Relaxed surfaces of CoO2H (Pnma)

Miller indices refer to the conventional cell with roughly a = 9.3 Å, b = 2.8 Å, c = 4.3 Å. A slab's termination, or an adsorbate's site, needn't be the most stable one. Unless it was free, the lattice is the bulk crystal's, which may come from another functional.

A (101) slab (12 Co, 12 H and 24 O atoms), relaxed in r2SCAN+rVV10:
48
Lattice="2.8229 0 0 0 10.2924 0 0 0 26.5649" pbc="T T F"
H 0.706 3.957 6.969
O 0.706 4.779 7.476
H 2.117 6.911 7.963
O 0.706 8.904 8.319
O 2.117 2.769 8.726
Co 2.117 4.629 8.742
O 2.117 6.614 8.889
Co 2.117 9.905 9.03
Co 0.706 7.641 9.731
O 0.706 0.64 9.803
Co 0.706 2.573 9.945
O 0.706 4.44 9.975
O 2.117 8.683 10.37
H 0.706 0.394 10.81
H 0.706 5.559 10.893
O 2.117 2.524 11.284
O 0.706 6.51 11.325
H 2.117 3.456 11.692
H 2.117 8.707 11.907
O 0.706 0.365 12.257
O 2.117 4.607 12.688
Co 2.117 6.47 12.656
Co 2.117 1.437 12.878
O 2.117 8.406 12.871
O 0.706 2.472 13.694
Co 0.706 9.441 13.687
Co 0.706 4.408 13.909
O 0.706 6.271 13.877
O 2.117 0.22 14.308
H 0.706 2.171 14.658
H 0.706 7.422 14.873
O 2.117 4.367 15.24
O 0.706 8.354 15.281
H 2.117 5.319 15.672
H 2.117 0.191 15.754
O 0.706 2.195 16.195
O 2.117 6.438 16.59
Co 2.117 8.305 16.62
Co 2.117 3.237 16.834
O 2.117 10.238 16.762
Co 0.706 0.972 17.535
O 0.706 4.264 17.676
Co 0.706 6.248 17.823
O 0.706 8.109 17.839
O 2.117 1.973 18.246
H 0.706 3.966 18.602
O 2.117 6.098 19.089
H 2.117 6.92 19.596

A (100) slab (8 Co, 8 H and 16 O atoms), relaxed in r2SCAN+rVV10:
32
Lattice="2.8229 0 0 0 4.3196 0 0 0 31.7092" pbc="T T F"
O 2.117 3.616 7.03
H 2.117 2.667 7.296
Co 0.706 0.199 7.872
O 2.117 1.315 8.352
O 0.706 3.477 9.414
Co 2.117 2.285 9.96
H 0.706 4.27 10.1
O 0.706 1.268 10.68
O 2.117 3.069 11.688
H 2.117 0.082 12.317
Co 0.706 2.045 12.386
O 2.117 0.871 12.981
O 0.706 3.028 14.057
H 0.706 2.25 14.727
Co 2.117 4.203 14.652
O 0.706 0.901 15.358
O 2.117 3.419 16.351
H 2.117 2.07 16.982
Co 0.706 0.117 17.057
O 2.117 1.292 17.653
O 0.706 3.449 18.728
Co 2.117 2.275 19.323
H 0.706 4.238 19.393
O 0.706 1.251 20.021
O 2.117 3.052 21.029
H 2.117 0.05 21.609
Co 0.706 2.035 21.749
O 2.117 0.843 22.296
O 0.706 3.004 23.357
Co 2.117 4.121 23.837
H 0.706 1.652 24.414
O 0.706 0.703 24.679

A (001) slab (12 Co, 12 H and 24 O atoms), relaxed in r2SCAN+rVV10:
48
Lattice="2.8229 0 0 0 9.342 0 0 0 28.9587" pbc="T T F"
H 0.706 1.222 7.064
O 0.706 1.782 7.852
O 2.117 8.763 8.209
Co 2.117 1.154 8.955
H 2.117 3.553 9.182
Co 0.706 8.155 9.266
O 2.117 2.887 9.891
O 0.706 0.478 9.99
O 0.706 5.175 10.291
O 2.117 7.551 10.405
Co 0.706 3.493 11.095
H 2.117 8.207 11.204
Co 2.117 5.869 11.326
H 0.706 1.12 11.358
O 0.706 1.807 12.107
O 2.117 4.173 12.113
O 0.706 6.469 12.518
O 2.117 8.846 12.507
Co 2.117 1.204 13.286
H 0.706 5.799 13.286
H 2.117 3.542 13.483
Co 0.706 8.138 13.522
O 0.706 0.497 14.301
O 2.117 2.876 14.261
O 0.706 5.168 14.657
O 2.117 7.547 14.697
Co 0.706 3.467 15.437
H 2.117 8.213 15.476
H 0.706 1.128 15.673
Co 2.117 5.875 15.673
O 0.706 1.798 16.441
O 2.117 4.175 16.452
O 2.117 8.844 16.845
O 0.706 6.478 16.852
Co 2.117 1.197 17.633
H 0.706 5.791 17.6
H 2.117 3.536 17.755
Co 0.706 8.164 17.863
O 2.117 2.88 18.554
O 0.706 0.504 18.668
O 0.706 5.149 18.969
O 2.117 7.558 19.068
Co 0.706 3.484 19.693
H 2.117 8.224 19.776
Co 2.117 5.825 20.004
O 2.117 4.092 20.75
O 0.706 6.453 21.107
H 0.706 5.893 21.895

A (102) slab (20 Co, 20 H and 40 O atoms), relaxed in r2SCAN+rVV10 with the first 42 atoms held:
80
Lattice="2.8229 0 0 0 19.1769 0 0 0 27.5226" pbc="T T F"
H 0.706 12.653 11.219
O 0.706 18.128 11.187
O 2.117 15.804 11.322
O 0.706 7.265 11.448
O 2.117 4.941 11.583
H 2.117 10.416 11.551
Co 0.706 0.801 11.771
O 0.706 13.481 11.825
O 0.706 2.633 12.15
H 0.706 17.65 12.095
Co 2.117 8.182 12.281
Co 0.706 5.785 12.593
O 2.117 11.334 12.724
H 2.117 15.494 12.778
O 2.117 0.486 13.048
Co 2.117 13.166 13.103
H 0.706 3.551 13.323
O 0.706 9.026 13.291
O 2.117 6.702 13.426
O 0.706 17.34 13.552
H 2.117 1.314 13.655
O 2.117 15.016 13.687
O 0.706 4.379 13.93
Co 0.706 10.876 13.875
H 0.706 8.548 14.2
O 0.706 12.708 14.254
Co 2.117 18.257 14.386
Co 0.706 15.86 14.697
O 2.117 2.232 14.828
H 2.117 6.392 14.883
Co 2.117 4.064 15.207
O 2.117 10.561 15.153
H 0.706 13.626 15.427
O 0.706 19.101 15.395
O 2.117 16.777 15.53
O 0.706 8.238 15.656
O 2.117 5.914 15.792
H 2.117 11.389 15.76
Co 0.706 1.774 15.979
O 0.706 14.454 16.034
H 0.706 18.623 16.304
O 0.706 3.606 16.358
H 0.706 11.815 7.036
O 0.706 12.531 7.686
O 2.117 10.31 8.546
H 2.117 14.564 8.604
Co 2.117 12.157 8.897
H 0.706 2.773 9.113
O 0.706 16.417 9.348
O 2.117 14.067 9.441
Co 0.706 9.937 9.71
O 0.706 3.47 9.782
O 0.706 11.724 10.055
Co 2.117 17.271 10.237
Co 0.706 14.911 10.484
O 2.117 1.232 10.606
H 2.117 5.431 10.742
O 2.117 9.589 10.949
Co 2.117 3.056 10.992
Co 2.117 9.133 16.495
Co 0.706 6.776 16.745
O 2.117 12.303 16.905
H 2.117 16.435 16.945
O 2.117 1.465 17.292
Co 2.117 14.124 17.327
O 0.706 9.959 17.523
O 2.117 7.622 17.631
H 2.117 2.281 17.821
O 0.706 18.284 17.75
O 2.117 15.973 17.867
Co 0.706 11.867 18.073
H 0.706 9.482 18.371
O 0.706 13.678 18.479
Co 2.117 19.174 18.608
Co 0.706 16.823 18.833
O 2.117 11.454 19.281
O 0.706 0.859 19.539
O 2.117 17.656 19.725
H 2.117 12.149 19.953
H 0.706 0.489 20.432
